Relaxed structures: Si/Si0.09375Ge0.90625 on Si0.25Ge0.75(110)

Each layer is strained to the substrate's lattice, and an alloy is one quasirandom cell.

A superlattice of the two layers (Ge58Si70), relaxed in r2SCAN:
128
Lattice="7.9139 0 0 0 11.192 0 0 0 31.1298" pbc="T T T"
Si 1.979 4.204 0.955
Si 5.935 4.226 0.988
Si 0.004 5.561 0.985
Si 3.953 5.564 0.979
Si 1.979 9.821 0.988
Si 5.934 9.829 0.979
Si 0.004 11.17 0.972
Si 3.952 11.171 0.985
Si 1.979 2.779 2.848
Si 5.936 8.377 2.849
Si 0 1.416 2.852
Si 3.957 1.416 2.86
Si 5.935 2.78 2.858
Si 0.002 7.01 2.854
Si 3.955 7.01 2.852
Si 1.978 8.376 2.858
Si 1.978 4.211 4.739
Si 5.936 4.21 4.747
Si 0 5.583 4.746
Si 3.958 5.583 4.745
Si 1.979 9.805 4.747
Si 5.936 9.803 4.744
Si 0 11.177 4.745
Si 3.958 11.176 4.747
Si 0 1.411 6.641
Si 3.957 1.411 6.639
Si 1.979 2.784 6.634
Si 5.936 2.784 6.639
Si 0 7.008 6.639
Si 3.957 7.008 6.64
Si 1.978 8.381 6.64
Si 5.936 8.38 6.639
Si 1.978 4.209 8.53
Si 5.936 4.209 8.532
Si 0 5.582 8.53
Si 3.957 5.581 8.532
Si 1.979 9.806 8.533
Si 5.936 9.806 8.533
Si 0 11.18 8.539
Si 3.957 11.179 8.532
Si 0 1.414 10.437
Si 3.957 1.413 10.424
Si 1.979 2.786 10.426
Si 5.935 2.786 10.426
Si 0 7.007 10.422
Si 3.957 7.005 10.427
Si 1.979 8.378 10.424
Si 5.935 8.378 10.424
Si 1.977 4.213 12.32
Si 5.937 4.213 12.318
Si 0 5.578 12.312
Si 3.957 5.582 12.325
Si 1.979 9.81 12.312
Si 5.935 9.81 12.313
Si 0 11.172 12.329
Si 3.957 11.174 12.312
Si 0 1.405 14.225
Si 3.958 1.427 14.182
Si 1.975 2.763 14.191
Si 5.94 2.763 14.186
Si 0 7.026 14.18
Si 3.957 7.033 14.198
Si 1.972 8.376 14.19
Si 5.942 8.376 14.192
Ge 3.958 0.016 16.125
Ge 1.974 4.172 16.137
Ge 5.94 4.172 16.129
Ge 0 5.615 16.123
Ge 3.957 5.606 16.134
Ge 1.946 9.805 16.129
Ge 5.968 9.802 16.134
Si 0 0.039 16.164
Si 0.001 1.371 18.124
Ge 3.957 1.392 18.142
Ge 5.968 2.778 18.139
Ge 0.003 6.983 18.147
Ge 3.954 6.988 18.146
Ge 1.975 8.409 18.139
Ge 5.939 8.408 18.149
Ge 1.947 2.778 18.151
Ge 0.005 0.037 20.126
Ge 5.944 4.181 20.143
Ge 1.972 9.796 20.143
Ge 3.952 0.012 20.152
Ge 1.969 4.154 20.18
Ge 0.006 5.594 20.153
Ge 3.95 5.587 20.15
Ge 5.942 9.805 20.151
Ge 0 6.991 22.149
Ge 0.027 1.396 22.175
Ge 3.929 1.418 22.15
Si 1.973 2.795 22.158
Ge 5.941 2.797 22.152
Ge 3.957 6.999 22.152
Ge 1.97 8.412 22.152
Ge 5.944 8.413 22.154
Ge 3.953 0.01 24.146
Ge 1.975 4.164 24.127
Ge 0.005 5.595 24.147
Ge 3.951 5.59 24.148
Ge 5.967 9.825 24.15
Si 0.004 0.032 24.164
Ge 5.939 4.188 24.152
Ge 1.946 9.819 24.153
Si 0.001 1.372 26.11
Ge 1.946 2.773 26.143
Ge 5.968 2.772 26.143
Ge 3.952 6.993 26.143
Ge 1.974 8.408 26.146
Ge 5.94 8.406 26.146
Ge 3.956 1.394 26.151
Ge 0.005 6.985 26.152
Ge 0.004 0.04 28.113
Ge 5.943 4.177 28.145
Ge 3.951 5.587 28.141
Ge 3.953 0.014 28.16
Ge 1.97 4.153 28.171
Ge 0.005 5.598 28.159
Ge 1.972 9.792 28.151
Ge 5.942 9.799 28.153
Ge 0.028 1.404 30.158
Ge 3.929 1.404 30.176
Si 1.978 2.816 30.169
Ge 5.935 2.817 30.174
Ge 0 6.976 30.175
Ge 3.957 6.973 30.16
Ge 1.977 8.414 30.17
Ge 5.937 8.415 30.168
